Relaxed structures: Ag(111) on ZrC(110) (rock salt structure)

The metal film is strained to fit the substrate, and the learned potential PET-MAD placed it. DFT then relaxed the substrate's upper half and the film's two nearest planes, with the rest of the film rigid.

The strained film alone (64 Ag atoms), relaxed in r2SCAN+rVV10:
64
Lattice="3.3255 4.703 0 -16.6276 9.406 0 0 0 27.2759" pbc="T T F"
Ag -11.58 7.004 14.419
Ag -8.724 7.025 14.445
Ag -12.781 9.354 14.434
Ag -9.935 9.359 14.399
Ag -7.073 9.36 14.438
Ag -3.35 2.265 14.526
Ag -0.318 2.294 14.518
Ag -4.65 4.627 14.514
Ag -1.687 4.614 14.52
Ag 1.339 4.65 14.505
Ag -7.541 4.653 14.501
Ag -5.864 7.002 14.483
Ag -2.98 6.974 14.513
Ag -15.673 9.347 14.461
Ag -14.008 11.704 14.487
Ag -11.121 11.709 14.45
Ag -0.042 0.733 16.945
Ag -6.403 3.961 16.94
Ag -4.74 6.313 16.941
Ag -7.463 6.589 16.925
Ag -10.192 6.888 16.917
Ag -5.799 8.94 16.924
Ag -8.528 9.24 16.904
Ag -11.252 9.558 16.908
Ag -13.972 9.852 16.92
Ag -9.591 11.903 16.917
Ag -12.311 12.203 16.93
Ag 1.62 3.085 16.956
Ag -1.046 3.386 16.981
Ag -3.711 3.684 16.969
Ag 0.617 5.738 16.978
Ag -2.047 6.035 16.964
Ag 0.203 2.342 19.328
Ag -2.499 2.636 19.328
Ag 1.866 4.693 19.328
Ag -0.836 4.987 19.328
Ag -3.538 5.281 19.328
Ag -6.24 5.575 19.328
Ag -8.942 5.869 19.328
Ag -1.875 7.633 19.328
Ag -4.577 7.927 19.328
Ag -7.279 8.221 19.328
Ag -9.981 8.515 19.328
Ag -12.683 8.809 19.328
Ag -15.385 9.103 19.328
Ag -8.319 10.866 19.328
Ag -11.021 11.16 19.328
Ag -13.723 11.454 19.328
Ag -1.252 1.656 21.681
Ag 0.411 4.008 21.681
Ag -2.291 4.302 21.681
Ag -4.993 4.595 21.681
Ag -7.695 4.889 21.681
Ag -0.628 6.653 21.681
Ag -3.33 6.947 21.681
Ag -6.032 7.241 21.681
Ag -8.734 7.535 21.681
Ag -11.436 7.829 21.681
Ag -14.138 8.123 21.681
Ag -7.072 9.886 21.681
Ag -9.774 10.18 21.681
Ag -12.476 10.474 21.681
Ag -15.178 10.768 21.681
Ag -13.515 13.12 21.681

The substrate's slab alone (35 C and 35 Zr atoms), relaxed in r2SCAN+rVV10:
70
Lattice="3.3255 4.703 0 -16.6276 9.406 0 0 0 27.2759" pbc="T T F"
Zr -1.66 2.353 5.546
Zr 1.665 2.353 5.546
C -8.315 4.703 5.5
C -4.989 4.703 5.5
C -1.664 4.703 5.5
C 1.662 4.703 5.5
Zr -11.637 7.056 5.546
Zr -8.311 7.056 5.546
Zr -4.986 7.056 5.546
Zr -1.66 7.056 5.546
C -14.966 9.406 5.5
C -11.64 9.406 5.5
C -8.315 9.406 5.5
Zr -11.637 11.759 5.546
C -3.324 2.353 7.003
C 0.001 2.353 7.003
C -9.975 7.056 7.003
C -6.65 7.056 7.003
C -3.324 7.056 7.003
C -13.301 11.759 7.003
C -9.975 11.759 7.003
Zr 0.001 0.001 7.051
Zr -6.65 4.704 7.051
Zr -3.324 4.704 7.051
Zr 0.001 4.704 7.051
Zr -13.301 9.407 7.051
Zr -9.976 9.407 7.051
Zr -6.65 9.407 7.051
Zr -1.663 2.352 8.739
Zr 1.663 2.352 8.739
C -8.314 4.703 8.739
C -4.988 4.703 8.739
C -1.663 4.703 8.739
C 1.663 4.703 8.739
Zr -11.639 7.054 8.739
Zr -8.314 7.054 8.739
Zr -4.988 7.054 8.739
Zr -1.663 7.054 8.739
C -14.965 9.406 8.739
C -11.639 9.406 8.739
C -8.314 9.406 8.739
Zr -11.639 11.758 8.739
Zr 0.001 0.001 10.425
Zr -6.65 4.704 10.425
Zr -3.325 4.704 10.425
Zr 0.001 4.704 10.425
Zr -13.301 9.407 10.425
Zr -9.976 9.407 10.425
Zr -6.65 9.407 10.425
C -3.324 2.353 10.473
C 0.002 2.353 10.473
C -9.975 7.056 10.473
C -6.649 7.056 10.473
C -3.324 7.056 10.473
C -13.3 11.759 10.473
C -9.975 11.759 10.473
Zr -1.66 2.352 11.93
Zr -11.636 7.055 11.93
Zr -8.311 7.055 11.93
Zr -4.985 7.055 11.93
Zr -1.66 7.055 11.93
Zr -14.962 11.758 11.93
Zr -11.636 11.758 11.93
C -8.315 4.704 11.975
C -4.989 4.704 11.975
C -1.664 4.704 11.975
C 1.662 4.704 11.975
C -14.966 9.407 11.975
C -11.64 9.407 11.975
C -8.315 9.407 11.975

The strained film alone (64 Ag atoms), relaxed in r2SCAN+rVV10:
64
Lattice="3.3255 4.703 0 -16.6276 9.406 0 0 0 27.2759" pbc="T T F"
Ag 0.181 2.606 14.184
Ag -2.521 2.9 14.184
Ag -5.223 3.193 14.184
Ag 1.844 4.957 14.184
Ag -0.858 5.251 14.184
Ag -3.56 5.545 14.184
Ag -6.262 5.839 14.184
Ag -8.964 6.133 14.184
Ag -4.6 8.19 14.184
Ag -7.302 8.484 14.184
Ag -10.004 8.778 14.184
Ag -12.706 9.072 14.184
Ag -15.408 9.366 14.184
Ag -8.341 11.13 14.184
Ag -11.043 11.424 14.184
Ag -13.745 11.718 14.184
Ag -1.265 1.85 16.587
Ag 0.397 4.202 16.587
Ag -2.305 4.495 16.587
Ag -5.007 4.789 16.587
Ag -7.709 5.083 16.587
Ag -0.642 6.847 16.587
Ag -3.344 7.141 16.587
Ag -6.046 7.435 16.587
Ag -8.748 7.729 16.587
Ag -11.45 8.023 16.587
Ag -14.152 8.317 16.587
Ag -7.085 10.08 16.587
Ag -9.787 10.374 16.587
Ag -12.489 10.668 16.587
Ag -15.191 10.962 16.587
Ag -13.528 13.314 16.587
Ag -0.014 0.818 18.969
Ag 1.649 3.17 18.969
Ag -1.053 3.464 18.969
Ag -3.755 3.757 18.969
Ag -6.457 4.051 18.969
Ag 0.609 5.815 18.969
Ag -2.093 6.109 18.969
Ag -4.795 6.403 18.969
Ag -7.497 6.697 18.969
Ag -10.199 6.991 18.969
Ag -5.834 9.048 18.969
Ag -8.536 9.342 18.969
Ag -11.238 9.636 18.969
Ag -13.94 9.93 18.969
Ag -9.575 11.988 18.969
Ag -12.277 12.282 18.969
Ag 0.194 2.484 21.322
Ag -2.508 2.778 21.322
Ag -5.21 3.072 21.322
Ag 1.856 4.835 21.322
Ag -0.845 5.129 21.322
Ag -3.548 5.423 21.322
Ag -6.25 5.717 21.322
Ag -8.952 6.011 21.322
Ag -4.587 8.068 21.322
Ag -7.289 8.362 21.322
Ag -9.991 8.656 21.322
Ag -12.693 8.95 21.322
Ag -15.395 9.244 21.322
Ag -8.328 11.008 21.322
Ag -11.03 11.302 21.322
Ag -13.732 11.596 21.322
